Relaxed surfaces of InGa3P4 (P-43m)

Miller indices refer to the conventional cell with roughly a = 5.5 Å. A slab's termination, or an adsorbate's site, needn't be the most stable one. Unless it was free, the lattice is the bulk crystal's, which may come from another functional.

A (110) slab (9 Ga, 3 In and 12 P atoms), relaxed in r2SCAN+rVV10 with the first 8 atoms held:
24
Lattice="5.5497 0 0 0 7.8484 0 0 0 24.2316" pbc="T T F"
Ga 0 0 11.094
P 4.105 1.881 11.094
In 0 3.924 11.094
P 4.105 5.967 11.094
P 1.445 0 12.975
Ga 2.775 1.962 13.056
P 1.445 3.924 13.137
Ga 2.775 5.886 13.056
P 3.948 2.075 7.001
P 3.948 5.773 7.001
In 5.202 0 7.508
Ga 5.176 3.924 7.626
P 1.473 3.924 9.04
Ga 2.809 1.955 9.081
Ga 2.809 5.893 9.081
P 1.468 0 9.205
P 4.144 2.043 14.994
P 4.144 5.806 14.994
In 0.062 0 15.131
Ga 0.025 3.924 15.068
Ga 2.418 1.996 16.556
Ga 2.418 5.853 16.556
P 1.221 3.924 17.124
P 1.451 0 17.283

A (100) slab (9 Ga, 3 In and 12 P atoms), relaxed in r2SCAN+rVV10:
24
Lattice="5.5497 0 0 0 5.5497 0 0 0 30.989" pbc="T T F"
Ga 2.775 0 8.256
P 4.204 1.648 8.395
P 1.346 3.902 8.395
In 0 0 9.875
Ga 2.775 2.775 9.981
P 1.425 1.43 11.392
P 4.125 4.119 11.392
Ga 2.775 0 12.718
Ga 0 2.775 12.724
P 4.1 1.447 14.051
P 1.45 4.102 14.051
In 0 0 15.495
Ga 2.775 2.775 15.495
P 1.447 1.45 16.938
P 4.102 4.1 16.938
Ga 2.775 0 18.265
Ga 0 2.775 18.271
P 4.119 1.425 19.597
P 1.43 4.125 19.597
Ga 2.775 2.775 21.008
In 0 0 21.114
P 1.648 1.346 22.594
P 3.902 4.204 22.594
Ga 0 2.775 22.733

A (210) slab (15 Ga, 5 In and 20 P atoms), relaxed in r2SCAN+rVV10 with the first 18 atoms held:
40
Lattice="5.5497 0 0 0 12.4095 0 0 0 27.9904" pbc="T T F"
P 4.105 0.544 11.488
P 1.445 6.8 11.59
In 0 2.482 12.134
Ga 2.775 8.687 12.134
P 1.445 10.574 12.677
P 4.105 4.42 12.78
Ga 2.775 0 13.375
Ga 0 6.205 13.375
P 4.105 7.989 13.97
P 1.445 1.836 14.072
Ga 2.775 3.723 14.616
In 0 9.928 14.616
P 1.445 5.61 15.159
P 4.105 11.866 15.262
Ga 0 1.241 15.857
Ga 2.775 7.446 15.857
P 4.105 3.025 16.451
P 1.445 9.281 16.554
P 3.773 2.074 7.692
In 5.445 0.412 8.054
P 3.88 5.571 8.842
Ga 5.08 3.634 8.876
P 1.574 11.492 9.081
Ga 2.672 1.138 9.677
In 5.184 7.358 9.974
P 1.42 3.131 10.154
P 3.952 9.464 10.199
Ga 2.775 4.984 10.867
Ga 5.522 11.065 10.892
Ga 2.73 11.299 17.111
In 0.044 4.913 17.179
P 4.125 6.9 17.724
P 1.195 0.559 17.825
Ga 2.382 2.52 17.934
Ga 5.472 8.784 18.307
P 4.259 10.757 18.967
Ga 2.368 6.239 19.104
P 1.392 4.174 19.241
Ga 2.712 9.361 19.671
P 1.148 7.901 20.246

A (331) slab (24 Ga, 8 In and 32 P atoms), relaxed in r2SCAN+rVV10 with the first 24 atoms held:
64
Lattice="7.8484 0 0 3.9242 17.1052 0 0 0 24.8569" pbc="T T F"
P 7.848 10.878 10.937
P 2.043 2.195 10.99
P 5.805 2.195 10.99
P 3.924 10.841 11.095
Ga 3.924 3.601 11.321
In 7.848 3.601 11.321
Ga 5.886 12.154 11.321
Ga 9.811 12.154 11.321
P 7.848 16.279 12.21
P 2.043 7.597 12.263
P 5.805 7.597 12.263
P 3.924 16.242 12.368
Ga 1.962 0.45 12.594
Ga 5.886 0.45 12.594
Ga 3.924 9.003 12.594
In 7.848 9.003 12.594
P 3.924 4.576 13.483
P 5.805 12.998 13.536
P 9.892 12.998 13.536
P 7.848 4.539 13.641
Ga 1.962 5.852 13.867
Ga 5.886 5.852 13.867
Ga 3.924 14.404 13.867
In 7.848 14.404 13.867
P 1.843 2.93 7.006
P 6.004 2.931 7.006
In 3.924 3.994 7.792
Ga 7.848 3.982 7.87
P 5.997 8.38 8.224
P 9.698 8.38 8.224
P 3.925 17.031 8.245
Ga 1.852 1.263 8.718
Ga 5.998 1.263 8.719
P 3.925 0.072 8.864
In 3.923 9.479 9.008
Ga 7.848 9.412 9.121
P 5.973 13.739 9.633
P 9.726 13.738 9.633
P 7.848 5.499 9.657
P 3.924 5.464 9.82
Ga 1.962 6.79 9.982
Ga 5.885 6.791 9.982
In 3.925 15.245 9.982
Ga 7.849 15.123 10.06
Ga 5.788 11.065 14.725
Ga 9.911 11.065 14.724
P 1.885 1.325 14.808
P 5.966 1.325 14.808
P 3.925 9.72 14.922
P 7.85 9.962 15.086
Ga 7.849 2.696 15.192
In 3.925 2.724 15.262
Ga 7.849 7.735 15.928
Ga 5.852 16.365 15.891
Ga 9.848 16.365 15.891
P 2.066 6.796 16.08
P 5.784 6.797 16.08
P 3.926 15.066 16.171
P 7.85 15.235 16.316
Ga 1.919 4.715 17.126
Ga 5.932 4.715 17.126
In 3.925 8.404 17.419
P 7.849 3.429 17.459
P 3.925 3.633 17.658

A (331) slab (24 Ga, 8 In and 32 P atoms), relaxed in r2SCAN+rVV10 with the first 24 atoms held:
64
Lattice="7.8484 0 0 3.9242 17.1052 0 0 0 24.8569" pbc="T T F"
P 7.848 10.878 10.937
P 2.043 2.195 10.99
P 5.805 2.195 10.99
P 3.924 10.841 11.095
Ga 3.924 3.601 11.321
In 7.848 3.601 11.321
Ga 5.886 12.154 11.321
Ga 9.811 12.154 11.321
P 7.848 16.279 12.21
P 2.043 7.597 12.263
P 5.805 7.597 12.263
P 3.924 16.242 12.368
Ga 1.962 0.45 12.594
Ga 5.886 0.45 12.594
Ga 3.924 9.003 12.594
In 7.848 9.003 12.594
P 3.924 4.576 13.483
P 5.805 12.998 13.536
P 9.892 12.998 13.536
P 7.848 4.539 13.641
Ga 1.962 5.852 13.867
Ga 5.886 5.852 13.867
Ga 3.924 14.404 13.867
In 7.848 14.404 13.867
P 1.848 2.931 7.002
P 6 2.93 7.002
In 3.924 4.005 7.785
Ga 7.848 3.971 7.873
P 5.999 8.381 8.223
P 9.698 8.381 8.223
P 3.924 17.082 8.406
Ga 1.895 1.278 8.721
Ga 5.953 1.278 8.721
P 3.924 0.043 8.827
In 3.924 9.479 9.008
Ga 7.848 9.413 9.122
P 5.978 13.736 9.636
P 9.719 13.736 9.636
P 7.848 5.496 9.653
P 3.924 5.466 9.821
Ga 1.962 6.789 9.979
Ga 5.886 6.789 9.979
In 3.924 15.162 10.007
Ga 7.848 15.102 10.058
Ga 5.786 11.066 14.725
Ga 9.91 11.066 14.724
P 1.883 1.329 14.806
P 5.965 1.329 14.806
P 3.924 9.721 14.923
P 7.848 9.962 15.086
Ga 7.848 2.699 15.195
In 3.924 2.728 15.264
Ga 7.848 7.735 15.929
Ga 5.852 16.371 15.89
Ga 9.844 16.37 15.89
P 2.066 6.796 16.08
P 5.782 6.796 16.08
P 3.924 15.073 16.168
P 7.848 15.239 16.317
Ga 1.916 4.715 17.127
Ga 5.931 4.715 17.127
In 3.924 8.404 17.417
P 7.848 3.429 17.463
P 3.924 3.634 17.66

A (310) slab (36 Ga, 12 In and 48 P atoms), relaxed in r2SCAN+rVV10:
96
Lattice="11.0994 0 0 0 17.5496 0 0 0 24.9423" pbc="T T F"
P 4.802 16.788 7.259
P 4.726 8.128 7.442
P 1.533 15.026 7.797
P 6.583 15.53 7.785
Ga 2.206 4.278 7.867
P 1.249 6.337 7.929
P 6.345 6.639 7.93
Ga 2.236 12.861 7.896
In 5.219 1.416 8.341
In 0.433 2.38 8.313
Ga 5.263 10.058 8.543
Ga 0.496 11.212 8.534
P 9.466 3.665 8.77
P 9.552 12.209 8.764
P 4.232 12.118 8.911
Ga 3.031 16.43 8.933
P 4.171 3.603 8.951
Ga 2.883 7.68 8.956
Ga 7.851 7.717 9.281
Ga 7.885 16.623 9.339
Ga 11 5.287 9.632
In 11.051 14.111 9.588
In 5.697 14.067 9.717
P 1.587 0.701 9.804
Ga 5.551 5.372 9.814
P 1.637 9.606 9.8
P 7.108 9.8 9.883
P 6.987 1.043 10.063
P 9.612 6.974 10.598
Ga 2.813 2.583 10.716
Ga 8.464 2.792 10.677
Ga 8.498 11.528 10.731
P 9.643 15.896 10.685
P 4.082 6.897 10.828
Ga 2.879 11.393 10.805
P 4.207 15.775 10.86
P 1.423 4.418 11.401
P 6.994 4.502 11.486
P 1.441 13.158 11.537
Ga 0.086 17.537 11.524
In 0.055 8.746 11.564
In 5.572 8.748 11.673
P 7.039 13.16 11.658
Ga 5.584 17.525 11.707
P 4.161 1.702 12.444
P 9.735 1.676 12.351
Ga 8.281 6.226 12.434
Ga 2.731 6.059 12.508
P 9.711 10.583 12.498
Ga 2.786 14.869 12.473
Ga 8.336 14.965 12.469
P 4.185 10.609 12.592
Ga 0.034 12.309 13.235
In 0.023 3.537 13.269
P 1.489 16.675 13.284
In 5.604 3.539 13.379
Ga 5.635 12.298 13.418
P 6.99 16.676 13.405
P 1.444 7.783 13.457
P 6.972 7.867 13.541
Ga 8.428 0.891 14.137
P 9.631 5.388 14.115
P 9.757 14.059 14.083
Ga 2.948 0.757 14.211
Ga 8.363 9.702 14.226
P 4.063 5.311 14.344
Ga 2.915 9.493 14.265
P 4.094 13.939 14.258
P 1.438 11.242 14.879
P 1.559 2.485 15.059
P 7.187 2.678 15.143
Ga 0.001 6.913 15.129
P 7.137 11.583 15.138
In 0.147 15.767 15.225
Ga 5.451 6.997 15.311
In 5.501 15.724 15.354
Ga 2.336 13.211 15.603
Ga 2.301 4.568 15.662
P 9.782 0.167 16.031
Ga 8.432 4.605 15.986
P 9.721 8.682 15.991
Ga 8.58 13.405 16.009
P 4.003 0.076 16.179
P 3.916 8.62 16.172
Ga 6.046 1.073 16.409
Ga 10.812 2.227 16.399
In 5.982 9.905 16.629
In 10.768 10.868 16.602
P 0.796 5.646 17.013
P 6.799 5.948 17.013
Ga 7.785 16.973 17.046
Ga 7.756 8.007 17.075
P 7.083 14.808 17.145
P 1.033 14.304 17.157
P 10.276 4.157 17.5
P 10.351 13.046 17.683

A (110) slab (18 Ga, 6 In and 24 P atoms), relaxed in r2SCAN+rVV10:
48
Lattice="7.8484 0 0 0 11.0994 0 0 0 26.2748" pbc="T T F"
P 0 9.6 6.957
P 3.924 9.862 7.104
Ga 2.004 8.731 7.679
Ga 5.844 8.731 7.679
In 0 0.109 9.018
P 2.06 1.53 9.003
P 5.788 1.53 9.003
Ga 3.924 0.116 9.127
P 2.049 6.924 9.211
P 5.799 6.924 9.211
In 0 5.596 9.582
Ga 3.924 5.68 9.707
P 3.924 9.598 11.011
Ga 1.946 2.54 11.063
Ga 5.902 2.54 11.063
P 3.924 3.913 11.139
P 0 9.649 11.133
P 0 3.906 11.34
Ga 1.948 8.312 11.261
Ga 5.901 8.312 11.261
P 1.881 1.341 13.129
P 5.968 1.341 13.129
P 1.881 6.891 13.145
P 5.968 6.891 13.145
Ga 0 10.994 13.079
In 3.924 10.98 13.096
Ga 0 5.444 13.196
In 3.924 5.43 13.179
P 0 9.456 14.935
Ga 1.948 2.762 15.014
Ga 5.901 2.762 15.014
P 0 4.099 15.142
P 3.924 9.463 15.136
Ga 1.946 8.09 15.212
Ga 5.902 8.09 15.212
P 3.924 4.048 15.263
Ga 3.924 0.131 16.568
In 0 0.046 16.693
P 2.049 1.375 17.064
P 5.799 1.375 17.064
Ga 3.924 5.666 17.148
In 0 5.659 17.257
P 2.06 7.08 17.272
P 5.788 7.08 17.272
Ga 2.004 3.181 18.596
Ga 5.844 3.181 18.596
P 3.924 4.312 19.171
P 0 4.05 19.318
